Relaxed structures from a DFT study of S on N's site at the I1 stacking fault on (0001) in GaN (P63mc)

They can include metastable forms and reference structures, such as a clean host or a free molecule. Learned potentials proposed many of the starting structures, and made any amorphous part.

A guest at one site (Ga108N107S, charge +1), relaxed in r2SCAN:
216
Lattice="9.551 -5.5143 0 0 11.0286 0 -1.5918 0.9191 23.3344" pbc="T T T"
Ga 4.776 -2.757 0
Ga 7.96 -2.758 0.002
Ga 0 0 0.001
Ga 3.184 0 0.001
Ga 6.367 0 -0.001
Ga 1.592 2.757 0.002
Ga 4.775 2.756 0.001
Ga 7.959 2.757 0
Ga 0.001 5.514 0.002
Ga 3.183 5.513 0.001
Ga 6.367 5.514 0
Ga 1.592 8.271 0
N 4.776 -2.757 1.949
N 6.367 0 1.948
N 7.959 2.757 1.949
N 6.367 5.514 1.949
N 1.592 8.271 1.949
N 7.959 -2.758 1.952
N 0 0 1.952
N 3.184 0 1.952
N 1.592 2.757 1.954
N 4.775 2.756 1.952
N 0.001 5.514 1.952
N 3.183 5.514 1.952
Ga 4.777 -0.92 2.583
Ga 7.958 -0.919 2.581
Ga 0 1.838 2.586
Ga 3.184 1.838 2.586
Ga 6.369 1.837 2.583
Ga 1.592 4.595 2.586
Ga 4.777 4.596 2.581
Ga 7.958 4.594 2.582
Ga 0 7.354 2.583
Ga 3.184 7.354 2.582
Ga 6.366 7.351 2.583
Ga 1.592 10.108 2.581
N 4.778 -0.921 4.536
N 7.956 -0.918 4.533
N -0.001 1.837 4.543
N 3.184 1.837 4.543
N 6.37 1.836 4.536
N 1.592 4.596 4.543
N 4.778 4.597 4.533
N 7.956 4.593 4.535
N 0 7.355 4.536
N 3.184 7.355 4.535
N 6.364 7.35 4.536
N 1.592 10.106 4.533
Ga 4.775 -2.758 5.17
Ga 7.951 -2.754 5.159
Ga 3.184 -0.009 5.159
Ga 6.366 0 5.17
Ga 1.592 2.757 5.169
Ga 4.783 2.76 5.159
Ga 7.959 2.757 5.17
Ga -0.007 5.519 5.159
Ga 3.19 5.519 5.159
Ga 6.368 5.514 5.17
Ga 1.592 8.27 5.17
Ga -0.001 11.02 5.159
N 4.775 -2.758 7.128
N 7.945 -2.752 7.114
N 3.185 -0.016 7.114
N 6.366 0 7.128
N 1.591 2.757 7.143
N 4.789 2.763 7.114
N 7.959 2.757 7.128
N -0.013 5.523 7.114
N 3.196 5.523 7.114
N 6.368 5.514 7.128
N 1.591 8.27 7.128
N -0.002 11.013 7.114
Ga -0.032 1.819 7.707
Ga 3.215 1.819 7.707
Ga 1.591 4.631 7.707
Ga 4.779 -0.923 7.759
Ga 7.956 -0.918 7.757
Ga 6.372 1.836 7.759
Ga 4.778 4.596 7.757
Ga 7.955 4.591 7.759
Ga -0.002 7.357 7.759
Ga 3.184 7.357 7.759
Ga 6.362 7.35 7.759
Ga 1.591 10.106 7.757
N 1.591 -0.919 9.721
N 4.778 -0.921 9.719
N 7.959 -0.92 9.721
N -0.035 1.817 9.67
N 3.218 1.818 9.67
N 6.369 1.836 9.719
N 1.591 4.634 9.67
N 4.775 4.594 9.721
N 7.956 4.594 9.719
N 6.365 7.35 9.719
N 0 7.354 9.719
N 3.183 7.354 9.719
Ga 1.591 2.756 10.011
Ga 4.775 -2.758 10.346
Ga 7.949 -2.754 10.348
Ga 3.185 -0.011 10.348
Ga 4.785 2.76 10.348
Ga 7.959 2.756 10.346
Ga -0.008 5.521 10.348
Ga 3.191 5.521 10.348
Ga -0.002 11.017 10.348
Ga 6.365 0.001 10.356
Ga 6.369 5.515 10.356
Ga 1.591 8.268 10.356
N 4.775 -2.758 12.304
N 7.906 -2.758 12.316
N 3.21 -0.047 12.316
N 6.358 0.004 12.318
S 1.592 2.756 12.283
N 4.828 2.757 12.316
N 7.959 2.756 12.304
N 6.376 5.519 12.319
N -0.027 5.559 12.316
N 3.21 5.559 12.316
N 1.592 8.261 12.318
N -0.026 10.982 12.316
Ga 7.96 -4.596 12.977
Ga 6.323 -1.828 12.968
Ga 4.774 0.919 12.977
Ga 7.927 0.951 12.968
Ga 6.411 3.687 12.968
Ga 1.591 6.432 12.977
Ga 4.807 6.465 12.968
Ga -0.013 9.146 12.968
Ga 3.196 9.146 12.968
Ga 1.592 0.644 13.059
Ga -0.238 3.813 13.059
Ga 3.421 3.813 13.059
N 7.962 -4.594 14.925
N 6.362 -1.837 14.919
N 4.773 0.92 14.925
N 7.955 0.922 14.919
N 6.372 3.677 14.919
N 1.592 6.429 14.925
N 4.78 6.436 14.919
N -0.001 9.184 14.919
N 3.185 9.184 14.919
N 1.592 0.887 14.958
N -0.027 3.691 14.958
N 3.211 3.691 14.958
Ga 1.592 2.757 15.549
Ga 4.775 -2.758 15.576
Ga 7.937 -2.766 15.594
Ga 3.201 -0.015 15.594
Ga 6.368 -0.001 15.572
Ga 4.797 2.748 15.594
Ga 7.959 2.756 15.576
Ga -0.004 5.537 15.594
Ga 3.187 5.537 15.594
Ga 6.367 5.513 15.572
Ga 1.592 8.271 15.572
Ga -0.018 11.013 15.594
N 4.776 -2.758 17.519
N 7.954 -2.76 17.529
N 3.188 -0.003 17.529
N 6.368 -0.001 17.516
N 1.592 2.757 17.497
N 4.78 2.754 17.529
N 7.959 2.757 17.519
N 0 5.519 17.529
N 3.184 5.519 17.529
N 6.367 5.513 17.516
N 1.592 8.272 17.516
N -0.005 11.025 17.529
Ga 6.364 -1.837 18.169
Ga 1.592 0.92 18.159
Ga 4.78 0.916 18.172
Ga 7.956 0.92 18.169
Ga 0.001 3.675 18.159
Ga 3.182 3.675 18.159
Ga 6.371 3.678 18.169
Ga 1.592 6.438 18.172
Ga 4.779 6.434 18.169
Ga 7.955 6.43 18.172
Ga 0 9.186 18.169
Ga 3.183 9.186 18.169
N 6.367 -1.838 20.112
N 1.592 0.92 20.104
N 4.777 0.918 20.113
N 7.958 0.919 20.112
N 0.001 3.675 20.104
N 3.182 3.675 20.104
N 6.368 3.677 20.111
N 1.592 6.434 20.113
N 4.777 6.433 20.112
N 7.958 6.433 20.113
N 0 9.189 20.112
N 3.183 9.189 20.111
Ga 0.001 0 20.75
Ga 3.183 0 20.749
Ga 1.592 2.757 20.75
Ga 4.775 2.758 20.749
Ga 3.184 5.513 20.75
Ga 4.776 -2.757 20.753
Ga 7.96 -2.757 20.75
Ga 6.368 -0.001 20.755
Ga 7.959 2.757 20.753
Ga 0 5.513 20.75
Ga 6.368 5.514 20.754
Ga 1.592 8.271 20.754
N 4.776 -2.757 22.699
N 7.96 -2.757 22.698
N 0.001 0 22.697
N 3.183 0 22.696
N 6.368 -0.001 22.701
N 1.592 2.757 22.697
N 4.775 2.758 22.696
N 7.959 2.756 22.699
N 0 5.513 22.698
N 3.184 5.513 22.697
N 6.368 5.514 22.7
N 1.592 8.271 22.7

A guest at one site (Ga108N107S, charge +1), relaxed in r2SCAN:
216
Lattice="9.551 -5.5143 0 0 11.0286 0 -1.5918 0.9191 23.3344" pbc="T T T"
N 7.956 -2.755 1.943
N 3.183 -0.002 1.95
N 6.369 -0.002 1.94
N 1.59 2.758 1.95
N 4.776 2.758 1.95
N 7.962 2.759 1.943
N -0.004 5.516 1.943
N 3.183 5.517 1.94
N 6.37 5.516 1.943
N 1.591 8.268 1.943
N 4.775 8.268 1.943
N -0.003 11.027 1.94
Ga 6.367 -3.676 2.577
Ga 4.782 -0.924 2.567
Ga 7.959 -0.919 2.578
Ga -0.008 1.835 2.567
Ga 3.183 1.838 2.575
Ga 6.374 1.834 2.567
Ga 1.591 4.603 2.567
Ga 4.776 4.603 2.567
Ga 7.958 4.595 2.578
Ga 0 7.352 2.577
Ga 3.183 7.352 2.578
Ga 1.585 10.105 2.567
N 6.367 -3.676 4.535
N 4.787 -0.929 4.522
N 7.958 -0.919 4.536
N -0.014 1.832 4.522
N 3.183 1.838 4.547
N 6.381 1.832 4.522
N 1.589 4.61 4.522
N 4.777 4.61 4.522
N 7.96 4.596 4.536
N 0 7.352 4.535
N 3.183 7.351 4.536
N 1.58 10.1 4.522
Ga 3.183 -0.034 5.114
Ga 1.562 2.774 5.114
Ga 4.805 2.774 5.114
Ga 7.953 -2.755 5.166
Ga -0.001 0 5.167
Ga 6.367 0 5.167
Ga 7.964 2.759 5.166
Ga -0.005 5.518 5.166
Ga 3.183 5.514 5.167
Ga 6.371 5.518 5.166
Ga 1.59 8.266 5.166
Ga 4.776 8.266 5.166
N 7.955 -2.753 7.125
N 0.007 0.004 7.132
N 3.183 -0.037 7.075
N 6.36 0.004 7.132
N 1.56 2.775 7.075
N 4.807 2.775 7.075
N 7.963 2.761 7.125
N -0.006 5.515 7.125
N 3.183 5.506 7.132
N 6.372 5.515 7.125
N 1.593 8.266 7.125
N 4.773 8.266 7.125
Ga 3.183 1.838 7.434
Ga 6.367 -3.676 7.756
Ga 4.776 -0.929 7.757
Ga 7.955 -0.917 7.763
Ga -0.009 1.843 7.757
Ga 6.376 1.843 7.757
Ga 1.583 4.6 7.757
Ga 4.783 4.6 7.757
Ga 7.963 4.598 7.763
Ga 3.183 7.347 7.763
Ga 0 7.352 7.756
Ga 1.591 10.1 7.757
N 6.367 -3.676 9.713
N 4.796 -0.968 9.723
N 7.947 -0.912 9.722
N -0.053 1.844 9.723
S 3.183 1.838 9.71
N 6.419 1.844 9.723
N 1.56 4.638 9.723
N 4.807 4.638 9.723
N 7.97 4.602 9.722
N 3.183 7.339 9.722
N 0 7.352 9.713
N 1.57 10.061 9.723
Ga 7.914 -2.741 10.371
Ga 0.003 0.002 10.371
Ga 6.364 0.002 10.371
Ga 8.004 2.773 10.371
Ga -0.037 5.545 10.371
Ga 3.183 5.51 10.371
Ga 6.403 5.545 10.371
Ga 1.583 8.225 10.371
Ga 4.784 8.225 10.371
Ga 3.183 -0.276 10.473
Ga 1.352 2.895 10.473
Ga 5.014 2.895 10.473
N 7.951 -2.75 12.324
N 0.004 0.002 12.32
N 6.363 0.002 12.32
N 7.967 2.764 12.324
N -0.011 5.517 12.324
N 3.183 5.509 12.32
N 6.377 5.518 12.324
N 1.594 8.261 12.324
N 4.773 8.261 12.324
N 3.183 -0.033 12.371
N 1.563 2.773 12.371
N 4.803 2.773 12.371
Ga 7.964 -4.587 12.977
Ga 6.357 -1.838 12.977
Ga 1.584 0.915 12.984
Ga 4.783 0.915 12.984
Ga 7.954 0.927 12.977
Ga -0.035 3.696 13.016
Ga 3.183 3.685 12.984
Ga 6.401 3.696 13.016
Ga 1.587 6.425 12.977
Ga 4.78 6.425 12.977
Ga 0.009 9.191 12.977
Ga 3.183 9.15 13.016
N 7.961 -4.593 14.922
N 6.363 -1.838 14.922
N 1.592 0.919 14.924
N 4.774 0.919 14.924
N 7.956 0.922 14.922
N -0.009 3.681 14.944
N 3.183 3.675 14.924
N 6.375 3.681 14.944
N 1.59 6.429 14.922
N 4.776 6.429 14.922
N 0.003 9.191 14.922
N 3.183 9.18 14.944
Ga 7.952 -2.758 15.577
Ga 0 0 15.571
Ga 3.183 -0.002 15.571
Ga 6.366 0 15.571
Ga 1.59 2.758 15.571
Ga 4.776 2.758 15.571
Ga 7.966 2.757 15.577
Ga -0.004 5.52 15.577
Ga 3.183 5.513 15.571
Ga 6.37 5.52 15.577
Ga 1.588 8.265 15.577
Ga 4.779 8.265 15.577
N 7.957 -2.758 17.519
N -0.001 0 17.515
N 3.183 0 17.515
N 6.367 0 17.515
N 1.591 2.757 17.515
N 4.775 2.757 17.515
N 7.961 2.756 17.519
N -0.001 5.516 17.519
N 3.183 5.514 17.515
N 6.368 5.516 17.519
N 1.59 8.269 17.519
N 4.776 8.269 17.519
Ga 7.96 -4.595 18.161
Ga 3.183 -1.839 18.156
Ga 6.366 -1.838 18.16
Ga 1.591 0.919 18.157
Ga 4.775 0.919 18.157
Ga 7.958 0.919 18.16
Ga -0.001 3.676 18.157
Ga 3.183 3.676 18.157
Ga 6.367 3.676 18.156
Ga 1.592 6.432 18.161
Ga 4.774 6.432 18.16
Ga 0 9.191 18.16
N 7.959 -4.595 20.107
N 3.183 -1.838 20.103
N 6.367 -1.838 20.106
N 1.591 0.919 20.104
N 4.775 0.919 20.104
N 7.958 0.919 20.106
N 0 3.676 20.105
N 3.183 3.676 20.104
N 6.367 3.676 20.103
N 1.591 6.432 20.107
N 4.774 6.432 20.106
N -0.001 9.191 20.106
Ga 4.775 -2.758 20.741
Ga 7.959 -2.757 20.743
Ga 0 0 20.743
Ga 3.183 0 20.742
Ga 6.366 0 20.741
Ga 1.591 2.757 20.743
Ga 4.775 2.757 20.742
Ga 7.958 2.757 20.741
Ga -0.001 5.513 20.743
Ga 3.183 5.513 20.743
Ga 6.367 5.513 20.741
Ga 1.592 8.271 20.741
N 4.775 -2.757 22.691
N 7.959 -2.757 22.693
N 0 -0.001 22.694
N 3.183 -0.001 22.693
N 6.367 0 22.69
N 1.591 2.757 22.695
N 4.775 2.758 22.693
N 7.959 2.757 22.691
N -0.001 5.514 22.693
N 3.184 5.513 22.694
N 6.367 5.514 22.69
N 1.591 8.271 22.69
Ga 6.365 -1.837 23.325
Ga 1.592 0.918 23.327
Ga 4.776 0.918 23.322
Ga 7.957 0.92 23.325
Ga -0.001 3.676 23.327
Ga 3.183 3.676 23.327
Ga 6.368 3.677 23.324
Ga 1.591 6.434 23.323
Ga 4.777 6.434 23.325
Ga 7.957 6.432 23.323
Ga 0 9.188 23.325
Ga 3.183 9.188 23.324

A guest at one site (Ga108N107S, charge +1), relaxed in r2SCAN:
216
Lattice="9.551 -5.5143 0 0 11.0286 0 -1.5918 0.9191 23.3344" pbc="T T T"
Ga 4.777 -2.757 0.007
Ga 7.96 -2.758 0.013
Ga 0.001 -0.001 0.008
Ga 3.184 0 0.008
Ga 6.367 -0.001 0.007
Ga 1.593 2.757 0.008
Ga 4.775 2.757 0.008
Ga 7.96 2.757 0.013
Ga 0.001 5.514 0.011
Ga 3.184 5.514 0.013
Ga 6.368 5.514 0.011
Ga 1.592 8.272 0.008
N 4.776 -2.757 1.954
N 7.96 -2.758 1.957
N 0.001 -0.001 1.955
N 3.184 -0.001 1.954
N 6.368 -0.001 1.954
N 1.593 2.757 1.955
N 4.775 2.757 1.954
N 7.96 2.757 1.957
N 0.001 5.514 1.956
N 3.184 5.514 1.957
N 6.368 5.514 1.956
N 1.592 8.272 1.954
Ga 6.368 -3.677 2.593
Ga 1.593 -0.92 2.593
Ga 4.776 -0.92 2.593
Ga 7.96 -0.919 2.593
Ga 0.001 1.837 2.593
Ga 3.184 1.838 2.593
Ga 6.367 1.837 2.591
Ga 1.592 4.595 2.594
Ga 4.776 4.594 2.593
Ga 7.96 4.595 2.594
Ga 0.001 7.352 2.593
Ga 3.184 7.353 2.591
N 6.368 -3.677 4.541
N 1.593 -0.92 4.543
N 4.777 -0.92 4.543
N 7.96 -0.919 4.541
N 0 1.838 4.543
N 3.185 1.838 4.543
N 6.367 1.837 4.54
N 1.592 4.596 4.544
N 4.776 4.595 4.541
N 7.959 4.594 4.544
N 0.001 7.352 4.541
N 3.184 7.353 4.54
Ga 7.958 -2.757 5.175
Ga 0 -0.001 5.174
Ga 3.185 -0.001 5.174
Ga 6.37 0 5.175
Ga 1.592 2.758 5.174
Ga 4.778 2.757 5.175
Ga 7.959 2.755 5.175
Ga -0.001 5.515 5.175
Ga 3.186 5.515 5.175
Ga 6.366 5.515 5.175
Ga 1.593 8.269 5.175
Ga 4.776 8.269 5.175
N 7.957 -2.756 7.128
N 3.187 -0.002 7.128
N 6.372 0.001 7.127
N 1.592 2.76 7.129
N 4.779 2.758 7.128
N 7.958 2.752 7.127
N -0.003 5.517 7.127
N 3.187 5.518 7.127
N 6.363 5.515 7.127
N 1.592 8.268 7.128
N 4.777 8.267 7.127
N -0.002 11.026 7.129
Ga 4.785 -0.925 7.748
Ga -0.003 1.84 7.75
Ga 3.187 1.839 7.75
Ga 1.592 4.605 7.748
Ga 7.951 4.59 7.748
Ga 1.592 10.106 7.75
Ga 7.962 -0.919 7.763
Ga 6.367 1.836 7.763
Ga 4.774 4.595 7.763
Ga -0.001 7.354 7.763
Ga 3.185 7.354 7.763
Ga 6.369 7.35 7.763
N 1.592 -0.92 9.708
N 4.796 -0.931 9.7
N 7.966 -0.921 9.722
N 0 1.838 9.708
N 3.185 1.838 9.708
N 6.363 1.834 9.722
N 1.592 4.617 9.7
N 4.77 4.593 9.722
N 7.94 4.584 9.7
N 6.372 7.348 9.722
N -0.001 7.358 9.722
N 3.186 7.358 9.722
Ga 4.782 -2.76 10.349
Ga 3.209 -0.015 10.292
Ga 6.374 -0.005 10.349
Ga 1.592 2.786 10.292
Ga 7.953 2.754 10.349
Ga 0.001 5.521 10.349
Ga 3.183 5.521 10.349
Ga 6.362 5.51 10.349
Ga -0.025 11.014 10.292
Ga 7.962 -2.759 10.351
Ga 4.774 2.755 10.351
Ga 1.592 8.274 10.351
N 4.783 -2.757 12.311
N 7.967 -2.761 12.319
N 3.214 -0.017 12.256
N 6.371 -0.006 12.311
N 1.592 2.791 12.256
N 4.769 2.753 12.319
N 7.953 2.757 12.311
N 0.004 5.52 12.311
N 3.181 5.52 12.311
N 6.365 5.508 12.311
N 1.592 8.279 12.319
N -0.029 11.011 12.256
Ga 1.592 0.919 12.633
Ga 3.192 -1.844 12.943
Ga 4.784 0.915 12.943
Ga 7.96 0.919 12.942
Ga 0 3.685 12.943
Ga 3.185 3.685 12.943
Ga 4.776 6.433 12.942
Ga 7.951 6.429 12.943
Ga -0.007 9.185 12.943
Ga 6.373 -1.841 12.954
Ga 6.363 3.673 12.954
Ga 1.592 6.439 12.954
N 6.379 -1.845 14.914
S 1.592 0.919 14.895
N 4.828 0.914 14.91
N 7.96 0.919 14.898
N -0.021 3.724 14.91
N 3.206 3.724 14.91
N 6.356 3.669 14.914
N 1.592 6.446 14.914
N 4.776 6.433 14.898
N 7.907 6.428 14.91
N -0.03 9.147 14.91
N 3.215 9.147 14.91
Ga 7.964 -2.76 15.566
Ga 6.413 -0.013 15.56
Ga 7.926 2.724 15.56
Ga 4.771 2.754 15.566
Ga 6.322 5.501 15.56
Ga -0.011 5.56 15.56
Ga 3.196 5.56 15.56
Ga 4.81 8.238 15.56
Ga 1.592 8.276 15.566
Ga 3.426 -0.14 15.659
Ga 1.592 3.036 15.659
Ga -0.241 10.889 15.659
N 7.963 -2.76 17.515
N 6.373 -0.002 17.511
N 4.772 2.755 17.515
N 7.955 2.753 17.511
N -0.001 5.52 17.511
N 3.185 5.52 17.511
N 6.362 5.512 17.511
N 1.592 8.275 17.515
N 4.78 8.267 17.511
N 3.212 -0.016 17.555
N 1.592 2.788 17.555
N -0.027 11.012 17.555
Ga 1.592 0.919 18.146
Ga 6.368 -1.839 18.163
Ga 4.799 0.927 18.188
Ga 7.96 0.919 18.168
Ga -0.019 3.691 18.188
Ga 3.203 3.691 18.188
Ga 6.368 3.676 18.163
Ga 1.592 6.433 18.163
Ga 4.776 6.433 18.168
Ga 7.937 6.442 18.188
Ga -0.004 9.166 18.188
Ga 3.188 9.166 18.188
N 7.954 -4.593 20.122
N 6.367 -1.838 20.108
N 1.592 0.919 20.091
N 4.781 0.921 20.121
N 7.96 0.919 20.111
N -0.005 3.679 20.122
N 3.189 3.679 20.122
N 6.368 3.676 20.108
N 1.592 6.432 20.108
N 4.776 6.433 20.111
N 0 9.184 20.122
N 3.184 9.184 20.121
Ga 4.78 -2.759 20.761
Ga 7.955 -2.755 20.765
Ga 0.001 0 20.752
Ga 3.183 0 20.752
Ga 6.371 -0.003 20.761
Ga 1.592 2.756 20.752
Ga 4.78 2.759 20.765
Ga 7.956 2.755 20.761
Ga 0.001 5.518 20.761
Ga 3.184 5.518 20.761
Ga 6.364 5.512 20.761
Ga 1.592 8.266 20.765
N 4.778 -2.758 22.703
N 7.959 -2.757 22.706
N 0.001 0 22.697
N 3.183 0 22.696
N 6.369 -0.002 22.703
N 1.592 2.756 22.697
N 4.777 2.757 22.705
N 7.958 2.756 22.703
N 0.001 5.515 22.703
N 3.184 5.515 22.703
N 6.367 5.513 22.703
N 1.592 8.27 22.705

A guest at one site (Ga108N107S, charge +1), relaxed in r2SCAN:
216
Lattice="9.551 -5.5143 0 0 11.0286 0 -1.5918 0.9191 23.3344" pbc="T T T"
N 4.775 -2.757 1.943
N 7.945 -2.751 1.929
N 3.186 -0.016 1.929
N 6.368 0 1.943
N 4.79 2.763 1.929
N 7.959 2.757 1.943
N -0.012 5.524 1.929
N 3.196 5.524 1.929
N 6.367 5.514 1.943
N 1.592 8.272 1.943
N -0.002 11.013 1.929
N 1.592 2.757 1.954
Ga -0.031 1.82 2.52
Ga 3.215 1.82 2.52
Ga 1.592 4.631 2.52
Ga 1.592 -0.92 2.574
Ga 4.78 -0.923 2.574
Ga 7.959 -0.919 2.574
Ga 6.373 1.836 2.574
Ga 4.776 4.596 2.574
Ga 7.954 4.592 2.574
Ga 6.362 7.35 2.574
Ga -0.001 7.358 2.574
Ga 3.184 7.358 2.574
N 1.592 -0.911 4.539
N 4.781 -0.92 4.533
N 7.966 -0.923 4.539
N -0.033 1.819 4.48
N 3.216 1.819 4.48
N 6.371 1.834 4.533
N 1.592 4.633 4.48
N 4.769 4.591 4.539
N 7.953 4.594 4.533
N 6.364 7.348 4.533
N 0.002 7.358 4.533
N 3.181 7.358 4.533
Ga 1.592 2.757 4.83
Ga 4.775 -2.757 5.162
Ga 7.951 -2.761 5.164
Ga 3.191 -0.006 5.164
Ga 6.371 -0.002 5.173
Ga 4.784 2.753 5.164
Ga 7.959 2.757 5.162
Ga -0.001 5.524 5.164
Ga 3.185 5.524 5.164
Ga 6.363 5.512 5.173
Ga 1.592 8.276 5.173
Ga -0.008 11.023 5.164
N 4.775 -2.757 7.118
N 7.907 -2.762 7.13
N 3.214 -0.043 7.13
N 6.378 -0.006 7.133
S 1.592 2.757 7.104
N 4.828 2.753 7.13
N 7.959 2.757 7.118
N 6.356 5.508 7.133
N -0.022 5.562 7.13
N 3.206 5.562 7.13
N 1.592 8.284 7.133
N -0.03 10.986 7.13
Ga 4.809 -0.951 7.78
Ga 1.592 -0.914 7.786
Ga 7.963 -0.921 7.786
Ga 6.412 1.825 7.78
Ga 4.771 4.593 7.786
Ga 7.926 4.563 7.78
Ga 6.322 7.34 7.78
Ga -0.011 7.398 7.78
Ga 3.195 7.398 7.78
Ga -0.238 1.701 7.877
Ga 3.422 1.701 7.877
Ga 1.592 4.87 7.877
N 1.592 -0.914 9.736
N 4.78 -0.923 9.731
N 7.963 -0.921 9.736
N 6.373 1.836 9.732
N 4.772 4.593 9.736
N 7.955 4.591 9.732
N -0.001 7.358 9.731
N 3.185 7.358 9.731
N 6.362 7.35 9.731
N -0.027 1.823 9.774
N 3.211 1.823 9.774
N 1.592 4.627 9.774
Ga 4.776 -2.757 10.387
Ga 7.937 -2.749 10.406
Ga 3.188 -0.023 10.406
Ga 6.368 0 10.381
Ga 1.592 2.757 10.364
Ga 4.798 2.765 10.406
Ga 7.959 2.757 10.387
Ga -0.018 5.53 10.406
Ga 3.202 5.53 10.406
Ga 6.367 5.514 10.381
Ga 1.592 8.272 10.381
Ga -0.005 11.005 10.406
N 4.776 -2.757 12.332
N 7.954 -2.755 12.342
N 3.185 -0.006 12.342
N 6.367 0.001 12.328
N 1.592 2.757 12.313
N 4.781 2.759 12.342
N 7.959 2.757 12.332
N -0.005 5.518 12.342
N 3.188 5.518 12.341
N 6.369 5.515 12.328
N 1.592 8.27 12.328
N -0.001 11.023 12.342
Ga 6.363 -1.834 12.985
Ga 1.592 0.92 12.977
Ga 4.777 0.918 12.982
Ga 7.954 0.921 12.985
Ga 0.001 3.676 12.978
Ga 3.183 3.676 12.977
Ga 6.372 3.68 12.985
Ga 1.592 6.435 12.982
Ga 4.781 6.435 12.985
Ga 7.958 6.433 12.982
Ga 0.001 9.185 12.985
Ga 3.183 9.185 12.985
N 7.959 -4.595 14.925
N 6.366 -1.837 14.927
N 1.592 0.921 14.921
N 4.776 0.919 14.925
N 7.958 0.919 14.927
N 0.001 3.675 14.921
N 3.182 3.675 14.921
N 6.369 3.678 14.927
N 1.592 6.433 14.925
N 4.778 6.434 14.927
N 0.001 9.189 14.927
N 3.183 9.189 14.927
Ga 4.776 -2.757 15.569
Ga 7.96 -2.757 15.565
Ga 0.001 0 15.565
Ga 3.183 0 15.564
Ga 6.367 0 15.569
Ga 1.592 2.757 15.566
Ga 4.775 2.758 15.564
Ga 7.959 2.757 15.569
Ga 0 5.514 15.565
Ga 3.184 5.514 15.565
Ga 6.369 5.515 15.569
Ga 1.592 8.27 15.569
N 4.776 -2.757 17.514
N 7.96 -2.757 17.512
N 0.001 0 17.512
N 3.183 0 17.511
N 6.368 0 17.515
N 1.592 2.757 17.513
N 4.775 2.758 17.511
N 7.959 2.757 17.514
N 0 5.513 17.512
N 3.184 5.514 17.512
N 6.368 5.514 17.514
N 1.592 8.271 17.514
Ga 3.184 -1.838 18.149
Ga 1.592 0.919 18.15
Ga 4.775 0.919 18.148
Ga 3.184 3.676 18.15
Ga 6.367 3.676 18.149
Ga 4.776 6.433 18.149
Ga 0 9.19 18.149
Ga 7.96 -4.595 18.15
Ga 6.368 -1.839 18.151
Ga 7.96 0.919 18.151
Ga 0 3.676 18.151
Ga 1.592 6.433 18.15
N 7.959 -4.595 20.101
N 3.184 -1.838 20.098
N 6.368 -1.839 20.101
N 1.593 0.919 20.101
N 4.775 0.919 20.097
N 7.96 0.919 20.101
N 0 3.676 20.103
N 3.184 3.675 20.101
N 6.367 3.676 20.098
N 1.592 6.433 20.101
N 4.776 6.433 20.098
N 0 9.19 20.098
Ga 7.959 -2.758 20.735
Ga 3.186 -0.001 20.732
Ga 6.366 0.001 20.73
Ga 1.592 2.757 20.735
Ga 4.777 2.756 20.732
Ga 7.96 2.759 20.732
Ga 0 5.514 20.735
Ga 3.185 5.515 20.73
Ga 6.366 5.513 20.732
Ga 1.592 8.273 20.732
Ga 4.774 8.27 20.732
Ga 0 11.027 20.73
N 7.958 -2.758 22.692
N 3.187 -0.002 22.685
N 6.365 0.002 22.682
N 1.593 2.756 22.692
N 4.779 2.755 22.685
N 7.959 2.761 22.685
N 0 5.516 22.692
N 3.187 5.516 22.682
N 6.364 5.512 22.685
N 1.592 8.275 22.685
N 4.772 8.269 22.685
N 0 11.025 22.682
Ga 3.184 -1.838 23.32
Ga 6.36 -1.835 23.308
Ga 1.593 0.911 23.309
Ga 4.775 0.919 23.32
Ga 7.952 0.924 23.309
Ga 0 3.676 23.316
Ga 3.191 3.68 23.309
Ga 6.367 3.676 23.32
Ga 1.599 6.438 23.309
Ga 4.776 6.433 23.32
Ga 7.959 6.425 23.309
Ga 0 9.19 23.32
